Relaxed structures: R-3m Th3N4(0001) on Cmcm Ta3N5(001)

6 cells of Th3N4(0001) on 4 of Ta3N5(001), with [1-210] along [100]; the film is strained by +1.8% and +0.1% in the plane and −0.9% along its normal. The learned potential PET-MAD placed the film on the substrate, for up to three pairs of terminations. DFT then relaxed up to 6 Å on each side of the interface, with the rest of the substrate held and the rest of the film rigid, and the same atoms of each slab alone.

The interface (148 N, 60 Ta and 36 Th atoms), relaxed in r2SCAN+rVV10:
244
Lattice="3.874 0 0 0 20.4808 0 0 0 56" pbc="T T F"
N 1.934 2.02 7.026
N 3.871 7.14 7.026
N 1.934 12.26 7.026
N 3.871 17.38 7.026
Ta 3.871 1.461 7.292
Ta 1.934 6.581 7.292
Ta 3.871 11.702 7.292
Ta 1.934 16.822 7.292
N 1.935 4.817 7.748
N 3.872 9.937 7.748
N 1.935 15.057 7.748
N 3.872 20.177 7.748
Ta 1.936 3.241 8.851
Ta 3.873 8.361 8.851
Ta 1.936 13.481 8.851
Ta 3.873 18.601 8.851
N 3.873 2.507 8.961
N 1.936 7.627 8.961
N 3.873 12.748 8.961
N 1.936 17.868 8.961
N 1.939 4.658 10.359
N 0.002 9.778 10.359
N 1.939 14.898 10.359
N 0.002 20.018 10.359
N 1.937 1.987 10.763
N 3.873 7.107 10.763
N 1.937 12.227 10.763
N 3.873 17.347 10.763
Ta 0.002 1.381 10.961
Ta 1.94 6.501 10.961
Ta 0.002 11.621 10.961
Ta 1.94 16.741 10.961
Ta 1.937 3.752 12.173
Ta 0 8.872 12.173
Ta 1.937 13.992 12.173
Ta 0 19.112 12.173
N 0 3.158 12.313
N 1.937 8.278 12.313
N 0 13.398 12.313
N 1.937 18.518 12.313
N 0 0.482 12.781
N 1.937 5.602 12.781
N 0 10.722 12.781
N 1.937 15.842 12.781
Ta 0 2.016 14.124
N 1.937 2.694 14.124
Ta 1.937 7.136 14.124
N 0 7.814 14.124
Ta 0 12.257 14.124
N 1.937 12.934 14.124
Ta 1.937 17.377 14.124
N 0 18.054 14.124
N 0 0.482 15.468
N 1.937 5.602 15.468
N 0 10.722 15.468
N 1.937 15.842 15.468
N 0 3.158 15.936
N 1.937 8.278 15.936
N 0 13.398 15.936
N 1.937 18.518 15.936
Ta 1.937 3.752 16.076
Ta 0 8.872 16.076
Ta 1.937 13.992 16.076
Ta 0 19.112 16.076
Ta 0 1.369 17.309
Ta 1.937 6.489 17.309
Ta 0 11.609 17.309
Ta 1.937 16.729 17.309
N 1.937 1.963 17.449
N 0 7.083 17.449
N 1.937 12.203 17.449
N 0 17.323 17.449
N 1.937 4.639 17.917
N 0 9.759 17.917
N 1.937 14.879 17.917
N 0 19.999 17.917
N 0 2.426 19.261
Ta 1.937 3.104 19.261
N 1.937 7.547 19.261
Ta 0 8.224 19.261
N 0 12.667 19.261
Ta 1.937 13.344 19.261
N 1.937 17.787 19.261
Ta 0 18.464 19.261
N 1.937 4.639 20.604
N 0 9.759 20.604
N 1.937 14.879 20.604
N 0 19.999 20.604
N 1.937 1.963 21.072
N 0 7.083 21.072
N 1.937 12.203 21.072
N 0 17.323 21.072
Ta 0 1.369 21.212
Ta 1.937 6.489 21.212
Ta 0 11.609 21.212
Ta 1.937 16.729 21.212
Ta 1.937 3.752 22.445
Ta 0 8.872 22.445
Ta 1.937 13.992 22.445
Ta 0 19.112 22.445
N 0 3.158 22.585
N 1.937 8.278 22.585
N 0 13.398 22.585
N 1.937 18.518 22.585
N 0 0.482 23.053
N 1.937 5.602 23.053
N 0 10.722 23.053
N 1.937 15.842 23.053
Ta 0 2.016 24.396
N 1.937 2.694 24.396
Ta 1.937 7.136 24.396
N 0 7.814 24.396
Ta 0 12.257 24.396
N 1.937 12.934 24.396
Ta 1.937 17.377 24.396
N 0 18.054 24.396
N 0 0.482 25.74
N 1.937 5.602 25.74
N 0 10.722 25.74
N 1.937 15.842 25.74
N 0 3.158 26.208
N 1.937 8.278 26.208
N 0 13.398 26.208
N 1.937 18.518 26.208
Ta 1.937 3.752 26.348
Ta 0 8.872 26.348
Ta 1.937 13.992 26.348
Ta 0 19.112 26.348
Ta 3.859 1.389 27.532
Ta 0.015 11.63 27.532
N 1.92 1.958 27.589
Ta 1.921 6.521 27.574
N 1.954 12.198 27.589
Ta 1.953 16.761 27.575
N 3.857 7.111 27.653
N 0.016 17.352 27.653
N 1.914 4.682 28.285
N 0.005 9.808 28.323
N 1.96 14.922 28.286
N 3.869 20.048 28.323
N 3.836 2.514 29.329
N 0.038 12.754 29.329
Ta 1.898 3.027 29.515
N 1.905 7.543 29.454
Ta 1.976 13.268 29.515
N 1.969 17.783 29.455
Ta 3.845 8.196 29.6
Ta 0.028 18.437 29.6
N 1.884 1.223 30.583
N 1.99 11.463 30.584
Ta 3.817 0.934 30.78
Ta 0.056 11.175 30.78
N 3.813 6.465 30.937
N 0.061 16.705 30.937
Ta 1.868 5.939 30.966
Ta 2.005 16.179 30.966
N 1.886 4.016 31.241
N 1.991 14.255 31.241
N 0.007 9.274 31.252
N 3.867 19.515 31.252
N 3.78 1.871 32.494
N 0.092 12.111 32.494
N 1.857 6.176 32.884
N 2.017 16.416 32.884
Th 3.724 4.089 33.081
Th 0.143 14.329 33.081
Th 3.826 7.754 33.187
Th 0.048 17.993 33.188
Th 1.831 0.899 33.578
Th 2.041 11.14 33.578
N 1.997 8.919 34.083
N 1.876 19.159 34.084
N 1.852 3.458 34.554
N 2.022 13.697 34.553
N 3.637 0.715 35.153
N 0.236 10.955 35.154
N 3.434 6.808 35.4
N 0.437 17.048 35.4
Th 1.444 5.862 36.2
Th 2.428 16.103 36.202
Th 3.074 9.132 36.348
Th 0.795 19.372 36.347
Th 2.997 2.376 36.572
Th 0.873 12.616 36.572
N 0.965 1.298 37.628
N 2.902 4.712 37.628
N 0.965 8.125 37.628
N 2.902 11.539 37.628
N 0.965 14.952 37.628
N 2.902 18.366 37.628
Th 2.908 0.177 39.464
Th 0.971 3.591 39.464
Th 2.908 7.004 39.464
Th 0.971 10.418 39.464
Th 2.908 13.831 39.464
Th 0.971 17.245 39.464
N 2.905 2.434 40.019
N 0.968 5.847 40.019
N 2.905 9.261 40.019
N 0.968 12.674 40.019
N 2.905 16.088 40.019
N 0.968 19.501 40.019
N 2.909 0.168 41.903
N 0.972 3.582 41.903
N 2.909 6.995 41.903
N 0.972 10.409 41.903
N 2.909 13.822 41.903
N 0.972 17.235 41.903
Th 2.908 2.421 42.459
Th 0.971 5.834 42.459
Th 2.908 9.248 42.459
Th 0.971 12.661 42.459
Th 2.908 16.074 42.459
Th 0.971 19.488 42.459
N 0.972 1.307 44.295
N 2.909 4.72 44.295
N 0.972 8.134 44.295
N 2.909 11.547 44.295
N 0.972 14.961 44.295
N 2.909 18.374 44.295
Th 2.907 0.208 45.466
Th 0.97 3.621 45.466
Th 2.907 7.035 45.466
Th 0.97 10.448 45.466
Th 2.907 13.861 45.466
Th 0.97 17.275 45.466
N 2.908 2.444 46.654
N 0.971 5.857 46.654
N 2.908 9.271 46.654
N 0.971 12.684 46.654
N 2.908 16.097 46.654
N 0.971 19.511 46.654
Th 0.972 1.46 48.482
Th 2.909 4.874 48.482
Th 0.972 8.287 48.482
Th 2.909 11.7 48.482
Th 0.972 15.114 48.482
Th 2.909 18.527 48.482
N 2.904 0.287 49.02
N 0.967 3.7 49.02
N 2.904 7.114 49.02
N 0.967 10.527 49.02
N 2.904 13.941 49.02
N 0.967 17.354 49.02

The strained slab of R-3m Th3N4(0001) alone (48 N and 36 Th atoms), relaxed in r2SCAN+rVV10:
84
Lattice="3.874 0 0 0 20.4808 0 0 0 30.24" pbc="T T F"
N 2.899 2.401 7.133
N 0.962 5.814 7.134
N 2.9 9.228 7.133
N 0.963 12.641 7.134
N 2.899 16.055 7.132
N 0.963 19.468 7.134
Th 0.962 1.243 7.642
Th 2.899 4.656 7.642
Th 0.962 8.07 7.642
Th 2.9 11.484 7.642
Th 0.962 14.898 7.642
Th 2.899 18.31 7.643
N 2.9 0.172 9.447
N 0.963 3.585 9.447
N 2.902 7 9.447
N 0.964 10.412 9.447
N 2.899 13.826 9.447
N 0.965 17.238 9.446
Th 2.901 2.441 10.611
Th 0.963 5.855 10.611
Th 2.9 9.268 10.611
Th 0.964 12.682 10.611
Th 2.899 16.095 10.61
Th 0.964 19.509 10.611
N 0.962 1.322 11.789
N 2.899 4.736 11.789
N 0.962 8.149 11.789
N 2.899 11.563 11.789
N 0.962 14.976 11.789
N 2.899 18.39 11.789
Th 2.905 0.201 13.625
Th 0.968 3.615 13.625
Th 2.905 7.028 13.625
Th 0.968 10.442 13.625
Th 2.905 13.855 13.625
Th 0.968 17.269 13.625
N 2.902 2.458 14.179
N 0.965 5.871 14.179
N 2.902 9.285 14.179
N 0.965 12.698 14.179
N 2.902 16.112 14.179
N 0.965 19.525 14.179
N 2.906 0.192 16.064
N 0.97 3.606 16.064
N 2.906 7.019 16.064
N 0.97 10.432 16.064
N 2.906 13.846 16.064
N 0.97 17.259 16.064
Th 2.905 2.445 16.619
Th 0.968 5.858 16.619
Th 2.905 9.271 16.619
Th 0.968 12.685 16.619
Th 2.905 16.098 16.619
Th 0.968 19.512 16.619
N 0.97 1.331 18.456
N 2.906 4.744 18.456
N 0.97 8.158 18.456
N 2.906 11.571 18.456
N 0.97 14.985 18.456
N 2.906 18.398 18.456
Th 2.904 0.231 19.626
Th 0.967 3.645 19.626
Th 2.904 7.059 19.626
Th 0.967 10.472 19.626
Th 2.904 13.885 19.626
Th 0.967 17.299 19.626
N 2.905 2.467 20.815
N 0.968 5.881 20.815
N 2.905 9.294 20.815
N 0.968 12.708 20.815
N 2.905 16.121 20.815
N 0.968 19.535 20.815
Th 0.969 1.484 22.643
Th 2.906 4.897 22.643
Th 0.969 8.311 22.643
Th 2.906 11.724 22.643
Th 0.969 15.138 22.643
Th 2.906 18.551 22.643
N 2.901 0.311 23.181
N 0.964 3.724 23.181
N 2.901 7.138 23.181
N 0.964 10.551 23.181
N 2.901 13.965 23.181
N 0.964 17.378 23.181
